Relaxed point defects in SrCaZn2As3 (C2/m)

Each is one defect in a periodic cell, named by the atoms that it adds and removes. Nearby atoms may have rearranged, and its site needn't be the most stable one. Unless it was free, the lattice is the bulk crystal's, which may come from another functional.

One interstitial Co atom (As24Ca8CoSr8Zn16, charge +1, atomic moments summing to 1.8 μB), loosely relaxed in r2SCAN:
57
Lattice="7.9431 -6.3774 0.0248 0.8123 -6.3774 9.4432 -7.9431 -10.6289 -0.0248" pbc="T T T"
As -2.253 -4.27 0.32
As -2.119 -12.752 0.37
As -2.111 -8.5 0.413
As 5.852 -6.408 0.427
Zn 0.025 -4.236 1.151
Zn 0.401 -16.985 1.416
Zn 0.357 -12.731 1.414
Zn 0.382 -8.492 1.413
Ca -4.809 -12.603 1.513
Ca 3.135 -6.52 1.54
Ca 3.026 -10.636 1.616
Ca -4.871 -8.48 1.571
Zn -1.96 -14.876 1.699
Zn -1.967 -10.623 1.757
Zn 5.968 -8.535 1.785
Zn -1.975 -6.367 1.759
As 0.31 -14.865 2.782
As 0.325 -10.605 2.792
As 0.341 -6.332 2.795
Co 1.759 -4.248 2.78
As 0.338 -2.141 2.79
As -3.949 -14.879 3.448
As -3.882 -10.609 3.536
As 4.045 -12.745 3.552
As 4.064 -8.515 3.573
Sr -1.498 -17.016 4.239
Sr -1.502 -12.743 4.244
Sr -1.497 -8.477 4.243
Sr 6.438 -10.63 4.302
Sr -5.634 -12.722 5.238
Sr 2.302 -10.638 5.24
Sr 2.311 -14.878 5.252
Sr 2.319 -6.42 5.281
As -3.3 -14.892 5.912
As 4.681 -12.749 5.99
As -3.224 -10.629 5.961
As 4.699 -8.514 6.011
As 0.47 -21.272 6.71
As 0.475 -17.007 6.714
As 0.474 -12.778 6.711
As 0.485 -8.519 6.721
Zn 2.788 -17.009 7.742
Zn -5.182 -14.85 7.715
Zn 2.762 -12.727 7.783
Zn 2.773 -8.52 7.797
Ca -2.251 -16.986 7.903
Ca 5.666 -14.847 7.902
Ca -2.291 -12.814 7.886
Zn 0.36 -10.654 7.973
Ca 5.668 -10.638 7.952
Zn 0.447 -19.137 8.068
Zn 0.452 -14.894 8.093
Zn 0.456 -6.383 8.081
As 2.941 -19.115 9.118
As -4.992 -16.961 9.067
As 2.938 -14.887 9.094
As 2.926 -10.619 9.243

One interstitial Co atom (As24Ca8CoSr8Zn16, charge -1, atomic moments summing to 2.9 μB), relaxed in r2SCAN:
57
Lattice="7.9431 -6.3774 0.0248 0.8123 -6.3774 9.4432 -7.9431 -10.6289 -0.0248" pbc="T T T"
As -2.093 -12.741 0.34
As -2.258 -4.246 0.298
As 5.878 -6.417 0.381
As -2.066 -8.499 0.467
Zn 0.01 -4.22 1.133
Zn 0.393 -17.005 1.461
Zn 0.342 -12.73 1.454
Ca -4.804 -12.642 1.475
Zn 0.397 -8.509 1.46
Ca 3.147 -6.496 1.487
Zn -2.011 -14.88 1.646
Ca 3.031 -10.63 1.632
Ca -4.868 -8.481 1.584
Zn -1.967 -10.648 1.78
Zn 5.96 -8.518 1.776
Zn -1.987 -6.337 1.769
Co 1.73 -4.251 2.746
As 0.289 -14.872 2.798
As 0.324 -10.625 2.849
As 0.342 -6.319 2.805
As 0.328 -2.146 2.826
As -3.959 -14.88 3.271
As 4.045 -12.739 3.508
As -3.883 -10.623 3.508
As 4.072 -8.506 3.517
Sr -1.525 -8.476 4.228
Sr -1.572 -16.975 4.269
Sr -1.58 -12.806 4.278
Sr 6.424 -10.615 4.307
Sr 2.32 -14.887 5.246
Sr -5.553 -12.788 5.234
Sr 2.332 -10.627 5.253
Sr 2.409 -6.351 5.257
As 4.668 -12.747 6.025
As -3.232 -10.634 5.995
As -3.229 -14.891 6.144
As 4.692 -8.501 6.06
As 0.491 -21.269 6.693
As 0.483 -17.016 6.686
As 0.456 -12.787 6.691
As 0.486 -8.495 6.66
Zn 2.789 -17.026 7.748
Zn -5.108 -14.859 7.769
Zn 2.749 -12.743 7.765
Zn 2.783 -8.499 7.778
Ca 5.657 -14.835 7.88
Ca -2.292 -12.832 7.947
Zn 0.353 -10.634 7.929
Ca 5.658 -10.635 7.932
Zn 0.464 -19.136 8.035
Ca -2.247 -16.965 7.957
Zn 0.478 -6.383 8.038
Zn 0.439 -14.901 8.081
As -5.016 -16.975 9.116
As 2.926 -14.899 9.098
As 2.92 -19.106 9.16
As 2.873 -10.622 9.168

One interstitial Co atom (As24Ca8CoSr8Zn16, atomic moments summing to 1.3 μB), loosely relaxed in r2SCAN:
57
Lattice="7.9431 -6.3774 0.0248 0.8123 -6.3774 9.4432 -7.9431 -10.6289 -0.0248" pbc="T T T"
As -2.122 -12.741 0.349
As -2.146 -4.251 0.322
As -2.075 -8.493 0.422
As 5.855 -6.404 0.392
Zn 0.229 -4.235 1.13
Zn 0.405 -16.994 1.411
Zn 0.374 -12.715 1.409
Zn 0.407 -8.485 1.411
Ca -4.853 -12.724 1.487
Ca -4.858 -8.489 1.541
Ca 3.098 -6.378 1.501
Ca 3.067 -10.601 1.58
Zn -1.98 -14.872 1.651
Zn -1.962 -10.628 1.747
Zn -1.953 -6.343 1.734
Zn 5.984 -8.518 1.767
As 0.302 -14.86 2.75
As 0.343 -10.602 2.785
As 0.357 -6.313 2.785
As 0.347 -2.14 2.801
Co 1.722 -4.233 3.032
As -3.953 -14.864 3.393
As 4.055 -12.733 3.499
As -3.886 -10.616 3.502
As 4.069 -8.477 3.514
Sr -1.509 -16.983 4.232
Sr -1.529 -12.756 4.223
Sr -1.495 -8.472 4.205
Sr 6.43 -10.616 4.265
Sr 2.304 -14.882 5.206
Sr 2.333 -10.625 5.228
Sr -5.584 -12.734 5.264
Sr 2.365 -6.373 5.276
As 4.692 -12.758 5.938
As -3.221 -10.617 5.941
As -3.243 -14.878 6.025
As 4.712 -8.497 5.96
As 0.501 -21.255 6.691
As 0.485 -17.005 6.696
As 0.456 -12.783 6.656
As 0.476 -8.485 6.655
Zn 2.794 -16.98 7.731
Zn -5.126 -14.857 7.729
Zn 2.767 -12.751 7.674
Zn 2.783 -8.492 7.696
Ca -2.248 -16.965 7.903
Ca 5.689 -14.85 7.884
Ca -2.267 -12.802 7.899
Zn 0.397 -10.633 7.926
Ca 5.704 -10.63 7.894
Zn 0.459 -19.132 8.063
Zn 0.449 -14.881 8.061
Zn 0.462 -6.368 8.05
As 2.946 -10.615 8.992
As 2.953 -19.092 9.116
As -4.991 -16.99 9.068
As 2.958 -14.854 9.078

One interstitial Co atom (As24Ca8CoSr8Zn16, charge +2, atomic moments summing to 1.3 μB), relaxed in r2SCAN:
57
Lattice="7.9431 -6.3774 0.0248 0.8123 -6.3774 9.4432 -7.9431 -10.6289 -0.0248" pbc="T T T"
As -2.249 -4.268 0.331
As -2.115 -12.753 0.385
As -2.111 -8.497 0.425
As 5.856 -6.41 0.443
Zn 0.044 -4.258 1.136
Zn 0.405 -16.99 1.41
Zn 0.367 -12.742 1.403
Zn 0.38 -8.498 1.405
Ca -4.817 -12.6 1.499
Ca 3.126 -6.522 1.525
Ca 3.017 -10.633 1.598
Ca -4.88 -8.478 1.553
Zn -1.951 -14.88 1.714
Zn -1.962 -10.623 1.768
Zn 5.982 -8.543 1.798
Zn -1.965 -6.364 1.77
As 0.321 -14.875 2.78
As 0.332 -10.613 2.784
As 0.359 -6.331 2.788
Co 1.771 -4.246 2.778
As 0.352 -2.161 2.783
As -3.952 -14.878 3.464
As -3.877 -10.607 3.547
As 4.051 -12.742 3.564
As 4.074 -8.512 3.586
Sr -1.471 -17.025 4.242
Sr -1.477 -12.744 4.244
Sr -1.475 -8.475 4.245
Sr 6.462 -10.635 4.307
Sr -5.663 -12.72 5.241
Sr 2.278 -10.637 5.241
Sr 2.288 -14.869 5.255
Sr 2.291 -6.415 5.282
As -3.309 -14.89 5.891
As -3.239 -10.631 5.947
As 4.674 -12.749 5.977
As 4.686 -8.511 5.999
As 0.463 -21.263 6.716
As 0.462 -17 6.72
As 0.464 -12.77 6.717
As 0.472 -8.509 6.729
Zn 2.773 -17.005 7.73
Zn -5.186 -14.85 7.703
Zn 2.755 -12.725 7.772
Zn 2.762 -8.521 7.791
Ca -2.243 -16.988 7.921
Ca 5.671 -14.848 7.918
Ca -2.281 -12.812 7.901
Zn 0.346 -10.643 7.974
Ca 5.68 -10.639 7.967
Zn 0.444 -19.133 8.076
Zn 0.443 -14.889 8.094
Zn 0.447 -6.374 8.084
As 2.943 -19.113 9.103
As -4.995 -16.959 9.056
As 2.933 -14.888 9.084
As 2.933 -10.62 9.234
